Relaxed structures from a DFT study of cyclo[C(CCH2)CCHCHCH] adsorbed on Al/Ni-terminated NiAl(110)

They can include metastable forms and reference structures, such as a clean host or a free molecule. Learned potentials proposed many of the starting structures, and made any amorphous part.

A slab (Al32C7H5Ni32), relaxed in rev-vdW-DF2 with the first 32 atoms held:
76
Lattice="9.9787 0 0 -3.3262 9.408 0 0 0 22.5" pbc="T T F"
Ni 0 0 6
Al 2.495 0 6
Ni 4.989 0 6
Al 7.484 0 6
Al -0.832 2.352 6
Ni 1.663 2.352 6
Al 4.158 2.352 6
Ni 6.652 2.352 6
Ni -1.663 4.704 6
Al 0.832 4.704 6
Ni 3.326 4.704 6
Al 5.821 4.704 6
Al -2.495 7.056 6
Ni 0 7.056 6
Al 2.495 7.056 6
Ni 4.989 7.056 6
Al 0.832 1.176 8.037
Ni 3.326 1.176 8.037
Al 5.821 1.176 8.037
Ni 8.316 1.176 8.037
Ni 0 3.528 8.037
Al 2.495 3.528 8.037
Ni 4.989 3.528 8.037
Al 7.484 3.528 8.037
Al -0.832 5.88 8.037
Ni 1.663 5.88 8.037
Al 4.158 5.88 8.037
Ni 6.653 5.88 8.037
Ni -1.663 8.232 8.037
Al 0.832 8.232 8.037
Ni 3.326 8.232 8.037
Al 5.821 8.232 8.037
Ni 4.973 0.011 10.041
Al 7.498 0.002 10.011
Al -0.826 2.345 10.021
Ni 6.638 2.383 10.045
Al 0.814 4.71 10.032
Ni -0.02 7.067 10.026
Al 2.478 7.069 10.03
Ni -3.315 9.402 10.011
Al 2.501 0.019 10.073
Al 4.136 2.349 10.055
Ni 1.694 2.388 10.104
Ni 3.319 4.71 10.124
Al 5.813 4.726 10.063
Ni 8.296 4.696 10.065
Ni 4.959 7.023 10.091
Al 7.462 7.034 10.083
Ni 5.127 3.411 11.935
Ni 1.597 5.922 11.932
Ni 3.333 8.269 11.936
Ni 8.355 1.155 11.95
Ni -0.016 3.509 11.952
Ni -1.669 8.234 11.967
Ni 3.413 1.131 12.102
Al 5.912 1.118 12.072
Al 0.824 1.166 12.103
Ni 6.713 5.787 12.1
Al -0.825 5.88 12.148
Al 5.831 8.249 12.102
Al 7.566 3.455 12.203
Al 0.835 8.224 12.157
Al 2.378 3.641 12.283
Al 4.01 5.999 12.256
C 3.664 2.921 13.647
C 5.094 5.05 13.597
C 4.89 3.64 13.959
C 3.418 1.59 14.123
C 6.332 5.454 14.224
H 2.4 1.343 14.439
H 6.574 6.479 14.504
H 4.171 1.092 14.749
C 6.018 3.237 14.787
C 6.873 4.315 14.936
H 6.155 2.253 15.236
H 7.788 4.322 15.528

A slab (Al32C7H5Ni32), relaxed in rev-vdW-DF2 with the first 32 atoms held:
76
Lattice="9.9787 0 0 -3.3262 9.408 0 0 0 22.5" pbc="T T F"
Ni 0 0 6
Al 2.495 0 6
Ni 4.989 0 6
Al 7.484 0 6
Al -0.832 2.352 6
Ni 1.663 2.352 6
Al 4.158 2.352 6
Ni 6.652 2.352 6
Ni -1.663 4.704 6
Al 0.832 4.704 6
Ni 3.326 4.704 6
Al 5.821 4.704 6
Al -2.495 7.056 6
Ni 0 7.056 6
Al 2.495 7.056 6
Ni 4.989 7.056 6
Al 0.832 1.176 8.037
Ni 3.326 1.176 8.037
Al 5.821 1.176 8.037
Ni 8.316 1.176 8.037
Ni 0 3.528 8.037
Al 2.495 3.528 8.037
Ni 4.989 3.528 8.037
Al 7.484 3.528 8.037
Al -0.832 5.88 8.037
Ni 1.663 5.88 8.037
Al 4.158 5.88 8.037
Ni 6.653 5.88 8.037
Ni -1.663 8.232 8.037
Al 0.832 8.232 8.037
Ni 3.326 8.232 8.037
Al 5.821 8.232 8.037
Al 4.175 2.346 10.032
Ni -1.65 4.673 10.045
Al 5.815 4.711 10.021
Ni 0.015 7.046 10.041
Ni 4.977 7.062 10.01
Al 7.47 7.054 10.011
Al -0.816 9.396 10.03
Ni 1.682 9.397 10.026
Ni 0.029 0.034 10.091
Al 7.505 0.022 10.082
Ni 1.669 2.346 10.125
Al 9.154 2.33 10.062
Ni 6.671 2.36 10.065
Al 0.853 4.708 10.054
Ni 3.295 4.668 10.104
Al 2.488 7.037 10.073
Ni 3.391 1.135 11.932
Ni -0.137 3.644 11.932
Ni 6.613 5.901 11.95
Ni -1.671 8.196 11.937
Ni 5.004 3.548 11.953
Ni 3.331 8.23 11.967
Al 5.812 1.176 12.147
Ni 8.253 1.268 12.097
Al -0.923 5.938 12.071
Ni 1.575 5.926 12.101
Al 4.165 5.891 12.103
Al 5.81 8.215 12.102
Al 7.402 3.601 12.207
Al 0.827 8.24 12.157
Al 0.977 1.058 12.257
Al 2.61 3.416 12.284
C -0.107 2.008 13.597
C 1.323 4.137 13.647
C 0.095 3.419 13.955
C 1.568 5.468 14.123
C 8.628 1.606 14.217
H 2.586 5.716 14.439
H 8.386 0.582 14.501
H 0.814 5.966 14.749
C -1.039 3.826 14.774
C 8.083 2.749 14.921
H -1.179 4.811 15.219
H 7.164 2.743 15.507

A slab (Al32C7H5Ni32), relaxed in rev-vdW-DF2 with the first 32 atoms held:
76
Lattice="9.9787 0 0 -3.3262 9.408 0 0 0 22.5" pbc="T T F"
Ni 0 0 6
Al 2.495 0 6
Ni 4.989 0 6
Al 7.484 0 6
Al -0.832 2.352 6
Ni 1.663 2.352 6
Al 4.158 2.352 6
Ni 6.652 2.352 6
Ni -1.663 4.704 6
Al 0.832 4.704 6
Ni 3.326 4.704 6
Al 5.821 4.704 6
Al -2.495 7.056 6
Ni 0 7.056 6
Al 2.495 7.056 6
Ni 4.989 7.056 6
Al 0.832 1.176 8.037
Ni 3.326 1.176 8.037
Al 5.821 1.176 8.037
Ni 8.316 1.176 8.037
Ni 0 3.528 8.037
Al 2.495 3.528 8.037
Ni 4.989 3.528 8.037
Al 7.484 3.528 8.037
Al -0.832 5.88 8.037
Ni 1.663 5.88 8.037
Al 4.158 5.88 8.037
Ni 6.653 5.88 8.037
Ni -1.663 8.232 8.037
Al 0.832 8.232 8.037
Ni 3.326 8.232 8.037
Al 5.821 8.232 8.037
Ni 4.976 0.015 10.031
Al 4.144 2.353 10.03
Ni 3.324 4.713 10.023
Ni 5.005 7.044 10.039
Al 2.503 7.072 10.017
Al 4.128 9.398 10.011
Ni 6.648 9.394 10.036
Ni 1.641 2.362 10.053
Ni 6.657 2.364 10.077
Al 9.14 2.367 10.075
Al 0.83 4.693 10.077
Al 5.826 4.713 10.095
Ni 8.308 4.688 10.095
Al -2.482 7.063 10.052
Ni 0.003 7.079 10.061
Al -0.845 9.403 10.077
Ni 8.239 1.103 11.907
Ni 1.733 5.969 11.938
Ni 3.329 1.208 11.972
Ni 4.91 3.484 11.969
Al -0.728 5.868 12.038
Ni 6.576 6.06 12.034
Ni 3.283 8.241 11.969
Al 0.834 1.157 12.086
Ni 0.036 3.461 12.101
Al 2.486 3.558 12.146
Ni -1.658 8.231 12.112
Al 5.719 8.284 12.102
Al 5.794 1.176 12.195
Al 4.15 5.882 12.169
Al 0.837 8.271 12.18
Al 7.352 3.549 12.262
C -2.247 6.434 13.544
C -1.279 4.059 13.678
C -1.269 5.466 14.076
C -0.308 3.145 14.157
H -0.604 2.102 14.304
C -1.972 7.667 14.258
H -2.705 8.458 14.425
H 0.487 3.482 14.833
C -0.473 6.133 15.078
C -0.895 7.442 15.185
H 0.321 5.667 15.66
H -0.513 8.183 15.886

A slab (Al32C7H5Ni32), relaxed in rev-vdW-DF2 with the first 32 atoms held:
76
Lattice="9.9787 0 0 -3.3262 9.408 0 0 0 22.5" pbc="T T F"
Ni 0 0 6
Al 2.495 0 6
Ni 4.989 0 6
Al 7.484 0 6
Al -0.832 2.352 6
Ni 1.663 2.352 6
Al 4.158 2.352 6
Ni 6.652 2.352 6
Ni -1.663 4.704 6
Al 0.832 4.704 6
Ni 3.326 4.704 6
Al 5.821 4.704 6
Al -2.495 7.056 6
Ni 0 7.056 6
Al 2.495 7.056 6
Ni 4.989 7.056 6
Al 0.832 1.176 8.037
Ni 3.326 1.176 8.037
Al 5.821 1.176 8.037
Ni 8.316 1.176 8.037
Ni 0 3.528 8.037
Al 2.495 3.528 8.037
Ni 4.989 3.528 8.037
Al 7.484 3.528 8.037
Al -0.832 5.88 8.037
Ni 1.663 5.88 8.037
Al 4.158 5.88 8.037
Ni 6.653 5.88 8.037
Ni -1.663 8.232 8.037
Al 0.832 8.232 8.037
Ni 3.326 8.232 8.037
Al 5.821 8.232 8.037
Ni 4.983 0.008 10.025
Ni 6.658 2.337 10.035
Al 4.158 2.368 10.017
Ni 3.311 4.72 10.027
Al 5.79 4.702 10.014
Ni 8.307 4.7 10.023
Al 2.477 7.058 10.031
Al 7.48 0.009 10.094
Ni 9.95 0.013 10.072
Al -0.831 2.365 10.05
Ni 1.639 2.376 10.078
Al 0.815 4.708 10.076
Al -2.502 7.088 10.081
Ni -0.026 7.078 10.069
Ni 4.994 7.069 10.072
Al -0.839 9.401 10.08
Ni 3.404 1.26 11.941
Ni 6.594 5.824 11.915
Ni 8.264 1.344 12.04
Ni 4.953 3.532 11.968
Ni 1.668 5.917 11.978
Ni 3.249 8.184 11.968
Al 0.945 1.14 12.062
Ni -0.01 3.513 12.112
Al 7.388 3.582 12.075
Al -0.833 5.847 12.089
Ni -1.611 8.185 12.111
Al 5.829 1.175 12.178
Al 2.502 3.564 12.155
Al 4.134 5.872 12.19
Al 5.696 8.223 12.225
Al 0.827 8.265 12.172
C -0.613 1.812 13.587
C -3.004 8.822 13.623
C 0.327 0.823 14.093
C -0.566 3.16 14.086
H 8.458 3.651 14.317
C -2.03 8.151 14.427
H -1.963 7.07 14.538
H 0.205 3.436 14.819
C 1.296 0.92 15.154
C -1.447 9.089 15.34
H 1.523 1.822 15.719
H -0.687 8.85 16.083

A slab (Al32C7H5Ni32), relaxed in rev-vdW-DF2 with the first 32 atoms held:
76
Lattice="9.9787 0 0 -3.3262 9.408 0 0 0 22.5" pbc="T T F"
Ni 0 0 6
Al 2.495 0 6
Ni 4.989 0 6
Al 7.484 0 6
Al -0.832 2.352 6
Ni 1.663 2.352 6
Al 4.158 2.352 6
Ni 6.652 2.352 6
Ni -1.663 4.704 6
Al 0.832 4.704 6
Ni 3.326 4.704 6
Al 5.821 4.704 6
Al -2.495 7.056 6
Ni 0 7.056 6
Al 2.495 7.056 6
Ni 4.989 7.056 6
Al 0.832 1.176 8.037
Ni 3.326 1.176 8.037
Al 5.821 1.176 8.037
Ni 8.316 1.176 8.037
Ni 0 3.528 8.037
Al 2.495 3.528 8.037
Ni 4.989 3.528 8.037
Al 7.484 3.528 8.037
Al -0.832 5.88 8.037
Ni 1.663 5.88 8.037
Al 4.158 5.88 8.037
Ni 6.653 5.88 8.037
Ni -1.663 8.232 8.037
Al 0.832 8.232 8.037
Ni 3.326 8.232 8.037
Al 5.821 8.232 8.037
Al 7.478 0.006 10.017
Ni 1.68 2.371 10.041
Al 4.178 2.361 10.032
Ni 6.656 2.359 10.023
Al 5.826 4.705 10.026
Al 7.481 7.038 10.038
Ni 4.994 7.052 10.012
Al -0.834 9.397 10.023
Ni 6.614 9.401 9.99
Al -0.828 2.353 10.058
Ni -1.627 4.695 10.1
Al 0.827 4.707 10.098
Ni 3.306 4.703 10.084
Ni 0.002 7.049 10.138
Al 2.488 7.057 10.083
Ni 1.663 9.401 10.052
Ni 3.328 1.179 11.901
Ni -1.738 8.26 11.891
Ni 3.388 8.298 11.945
Ni 8.289 1.132 11.956
Ni 5.036 3.554 11.953
Ni 1.735 5.884 12.048
Ni 6.619 5.856 11.964
Al 0.799 1.142 12.056
Ni -0.003 3.48 12.076
Al 5.826 1.204 12.156
Al 2.587 3.469 12.18
Al 7.495 3.504 12.176
Al 4.182 5.904 12.16
Al 5.821 8.216 12.17
Al 0.858 8.299 12.238
Al -0.937 5.888 12.274
C 1.099 3.959 13.638
C 0.364 6.38 13.721
C 1.268 5.356 14.111
C 0.449 7.743 14.211
H -0.503 8.238 14.436
H 2.084 2.119 14.469
C 2.005 3.207 14.452
H 1.242 7.992 14.93
C 2.241 5.363 15.181
C 2.669 4.072 15.387
H 2.538 6.24 15.753
H 3.388 3.743 16.135
